Relaxed point defects in Hf2AlN (P63/mmc)

Each is one defect in a periodic cell, named by the atoms that it adds and removes. Nearby atoms may have rearranged, and its site needn't be the most stable one. Unless it was free, the lattice is the bulk crystal's, which may come from another functional.

One interstitial Si atom (Al18Hf36N18Si), relaxed in r2SCAN with the lattice free:
73
Lattice="4.7816 8.2819 0 4.7817 -8.282 0 0 0 -14.2681" pbc="T T T"
N 7.949 2.769 -14.26
N 3.168 0.009 -14.247
Hf 6.381 -1.833 -13.077
Hf 3.156 3.713 -13.077
Hf 4.747 6.429 -13.077
Hf 4.779 -4.597 -12.995
Hf 7.936 0.917 -12.995
Hf 6.351 3.707 -12.995
Hf 3.19 -1.814 -12.896
Hf 1.577 0.901 -12.896
Hf 4.735 0.94 -12.896
Al 4.618 -6.39 -10.704
Al 3.202 -3.816 -10.704
Al 6.3 -3.512 -10.704
Al 1.285 -1.472 -10.704
Al 5.392 -0.877 -10.704
Al 8.114 -0.945 -10.704
Si 3.167 0.01 -10.704
Al 6.463 1.953 -10.704
Al 2.821 2.38 -10.704
Al 4.65 4.485 -10.704
Hf 3.19 -1.814 -8.512
Hf 1.577 0.901 -8.512
Hf 4.735 0.94 -8.512
Hf 4.779 -4.597 -8.414
Hf 7.936 0.917 -8.414
Hf 6.351 3.707 -8.413
Hf 6.381 -1.833 -8.332
Hf 3.156 3.713 -8.331
Hf 4.747 6.429 -8.331
N 3.168 0.009 -7.161
N 6.348 -5.536 -7.124
N 7.949 -2.752 -7.06
N 1.598 -2.747 -7.124
N 4.754 -2.749 -7.13
N 6.339 0.028 -7.124
N 9.549 0.014 -7.129
N 4.763 2.762 -7.129
N 7.949 2.769 -7.148
Hf 4.759 -6.437 -5.859
Hf 3.172 -3.672 -5.859
Hf 1.588 -0.906 -5.87
Hf 4.75 -0.902 -5.87
Hf 3.165 1.834 -5.87
Hf 6.353 1.853 -5.859
Hf 6.346 -3.679 -5.817
Hf 7.948 -0.9 -5.817
Hf 4.772 4.605 -5.817
Al 4.732 -4.615 -3.57
Al 3.165 -1.812 -3.57
Al 6.315 -1.811 -3.57
Al 1.592 0.921 -3.57
Al 4.746 0.918 -3.57
Al 7.943 0.966 -3.57
Al 3.171 3.645 -3.57
Al 6.39 3.677 -3.57
Al 4.8 6.475 -3.57
Hf 4.759 -6.437 -1.282
Hf 3.172 -3.672 -1.282
Hf 6.346 -3.679 -1.323
Hf 1.588 -0.906 -1.27
Hf 4.75 -0.902 -1.271
Hf 7.948 -0.9 -1.323
Hf 3.165 1.834 -1.271
Hf 6.353 1.853 -1.282
Hf 4.772 4.605 -1.323
N 7.949 -2.752 -0.081
N 6.348 -5.536 -0.017
N 1.598 -2.747 -0.017
N 4.754 -2.749 -0.011
N 6.339 0.028 -0.017
N 9.549 0.014 -0.011
N 4.763 2.762 -0.011
